Relaxed structures from a DFT study of one Bi atom on free-standing monolayer 1H-MoS2 with two S vacancies, one in each face and as close as they can be

They can include metastable forms and reference structures, such as a clean host or a free molecule. Learned potentials proposed many of the starting structures, and made any amorphous part.

A slab (BiMo27S52, net moment 1 μB), relaxed in r2SCAN+rVV10:
80
Lattice="14.2758 8.2421 0 -14.2758 8.2421 0 0 0 17" pbc="T T F"
S -6.349 5.501 6.543
S -7.946 8.246 6.548
S 4.752 8.23 6.545
S -4.752 8.253 6.545
S 3.162 10.998 6.548
S 6.337 10.988 6.543
S 1.52 2.636 6.616
S -4.753 2.743 6.551
S -1.548 2.676 6.613
S 4.741 2.739 6.561
S -0.002 5.446 6.582
S -9.542 5.508 6.565
S -3.163 5.484 6.551
S 3.155 5.456 6.562
S 6.349 5.492 6.554
S 9.559 5.52 6.582
S -11.193 8.235 6.599
S -1.583 8.239 6.553
S 1.58 8.226 6.554
S 7.946 8.239 6.551
S 11.186 8.243 6.613
S -6.335 11.002 6.554
S -3.149 11.023 6.562
S -0.003 11.007 6.561
S -1.524 13.849 6.617
S 1.548 13.815 6.598
Mo 3.155 3.628 8.127
Mo -6.349 3.665 8.098
Mo -3.178 3.657 8.115
Mo 6.343 3.661 8.109
Mo -7.935 6.414 8.105
Mo -4.756 6.414 8.098
Mo -1.587 6.403 8.113
Mo 1.581 6.394 8.118
Mo 4.751 6.396 8.106
Mo 7.937 6.414 8.113
Mo -9.529 9.155 8.115
Mo -6.346 9.162 8.101
Mo -3.165 9.171 8.105
Mo 0.001 9.159 8.109
Mo 3.168 9.155 8.101
Mo 6.343 9.153 8.098
Mo 9.52 9.165 8.116
Mo -4.747 11.917 8.118
Mo -1.565 11.936 8.127
Mo 1.583 11.914 8.114
Mo 4.753 11.905 8.105
Mo -1.566 0.906 8.218
Mo -0.015 3.622 8.168
Mo -11.119 6.418 8.152
Mo 11.132 6.443 8.169
Mo -12.751 9.066 8.196
Mo 0.05 14.747 8.197
S -1.623 2.744 9.73
S 1.57 2.685 9.716
S -4.773 2.755 9.662
S -9.504 5.486 9.673
S -6.344 5.498 9.653
S -3.181 5.498 9.664
S -0.005 5.495 9.683
S 3.168 5.476 9.669
S 6.342 5.493 9.663
S 9.514 5.498 9.684
S -11.107 8.244 9.71
S -7.929 8.244 9.661
S -4.756 8.248 9.654
S -1.587 8.244 9.662
S 1.587 8.239 9.662
S 4.754 8.235 9.654
S 7.924 8.247 9.664
S 11.09 8.274 9.73
S -9.516 10.983 9.668
S -6.342 10.989 9.662
S -3.159 11.001 9.669
S 0.006 10.989 9.667
S 3.172 10.984 9.661
S 6.342 10.985 9.653
S 1.584 13.734 9.711
S -1.54 13.779 9.716
Bi 14.239 8.26 10.457

A slab (BiMo27S52, net moment 1 μB), relaxed in r2SCAN+rVV10:
80
Lattice="14.2758 8.2421 0 -14.2758 8.2421 0 0 0 17" pbc="T T F"
S -6.346 5.519 6.545
S 6.344 5.518 6.546
S -7.938 8.264 6.544
S -4.747 8.264 6.544
S 4.745 8.262 6.544
S 7.936 8.264 6.544
S -6.335 11.018 6.546
S 6.333 11.017 6.545
S -1.535 2.674 6.619
S 1.53 2.671 6.619
S -4.75 2.766 6.552
S 4.746 2.765 6.553
S -9.548 5.536 6.569
S -3.157 5.49 6.557
S -0.001 5.461 6.586
S 3.154 5.488 6.558
S 9.547 5.536 6.57
S -11.178 8.261 6.6
S -1.58 8.254 6.555
S 1.577 8.253 6.555
S 11.175 8.262 6.601
S -3.152 11.036 6.555
S -0.001 11.033 6.562
S 3.15 11.034 6.554
S -1.533 13.864 6.606
S 1.533 13.861 6.604
Mo -6.349 3.685 8.1
Mo -3.169 3.663 8.122
Mo 3.165 3.66 8.123
Mo 6.346 3.685 8.1
Mo -7.933 6.437 8.104
Mo -4.752 6.427 8.1
Mo -1.584 6.419 8.117
Mo 1.581 6.418 8.117
Mo 4.749 6.426 8.101
Mo 7.931 6.436 8.105
Mo -9.516 9.182 8.11
Mo -6.34 9.18 8.096
Mo -3.164 9.187 8.103
Mo -0.001 9.183 8.11
Mo 3.162 9.186 8.103
Mo 6.338 9.18 8.096
Mo 9.513 9.182 8.11
Mo -4.75 11.935 8.109
Mo 4.749 11.934 8.108
Mo -1.573 11.955 8.121
Mo 1.572 11.954 8.12
Mo -0.002 3.637 8.173
Mo -11.119 6.456 8.155
Mo 11.118 6.458 8.157
Mo -12.711 9.114 8.209
Mo 12.705 9.121 8.211
Mo 0.003 14.797 8.188
S -1.604 2.73 9.727
S 1.597 2.726 9.726
S -4.772 2.77 9.662
S 4.769 2.769 9.662
S -9.507 5.515 9.674
S -6.343 5.517 9.655
S -3.175 5.508 9.667
S -0.002 5.513 9.686
S 3.172 5.506 9.667
S 6.34 5.517 9.655
S 9.505 5.516 9.675
S -11.079 8.28 9.72
S -7.92 8.267 9.658
S -4.753 8.265 9.652
S -1.587 8.264 9.663
S 1.585 8.264 9.663
S 4.75 8.264 9.652
S 7.918 8.267 9.659
S 11.075 8.282 9.722
S -6.342 11.01 9.655
S -3.164 11.02 9.664
S -0.001 11.017 9.667
S 3.163 11.019 9.663
S 6.339 11.01 9.654
S -1.56 13.798 9.706
S 1.561 13.794 9.705
Bi -0.004 0.061 10.456
